Relaxed structures: Fm-3m CoSi2(111) on F-43m BN(110)

4 cells of CoSi2(111) on 5 of BN(110), with [10-1] along [001]; the film is strained by −1.8% and −3.8% in the plane and +2.5% along its normal. The learned potential PET-MAD placed the film on the substrate, for up to three pairs of terminations. DFT then relaxed up to 6 Å on each side of the interface, with the rest of the substrate held and the rest of the film rigid, and the same atoms of each slab alone.

The strained slab of Fm-3m CoSi2(111) alone (16 Co and 32 Si atoms), relaxed in r2SCAN+rVV10:
48
Lattice="0 3.6106 0 -12.7653 0 0 0 0 24" pbc="T T F"
Si -10.255 0.875 6.527
Si -3.872 0.875 6.527
Si -7.064 2.68 6.527
Si -0.681 2.68 6.526
Co -8.142 0.875 7.266
Co -1.76 0.875 7.265
Co -11.334 2.68 7.265
Co -4.951 2.68 7.265
Si -12.413 0.875 8.114
Si -6.03 0.875 8.114
Si -9.222 2.68 8.114
Si -2.839 2.68 8.114
Si -8.14 0.875 9.578
Si -1.757 0.875 9.578
Si -11.331 2.68 9.578
Si -4.949 2.68 9.578
Co -12.417 0.875 10.423
Co -6.034 0.875 10.423
Co -9.226 2.68 10.423
Co -2.843 2.68 10.423
Si -10.309 0.875 11.253
Si -3.926 0.875 11.253
Si -7.117 2.68 11.253
Si -0.735 2.68 11.253
Si -12.424 0.875 12.73
Si -6.042 0.875 12.73
Si -9.233 2.68 12.73
Si -2.85 2.68 12.73
Co -10.318 0.875 13.564
Co -3.936 0.875 13.564
Co -7.127 2.68 13.564
Co -0.744 2.68 13.564
Si -8.207 0.875 14.395
Si -1.825 0.875 14.395
Si -11.399 2.68 14.395
Si -5.016 2.68 14.395
Si -10.316 0.876 15.861
Si -3.934 0.876 15.861
Si -7.125 2.682 15.861
Si -0.742 2.682 15.861
Co -8.203 0.875 16.711
Co -1.821 0.875 16.711
Co -11.395 2.68 16.711
Co -5.012 2.68 16.711
Si -12.475 0.878 17.38
Si -6.092 0.878 17.38
Si -9.284 2.683 17.38
Si -2.901 2.683 17.38
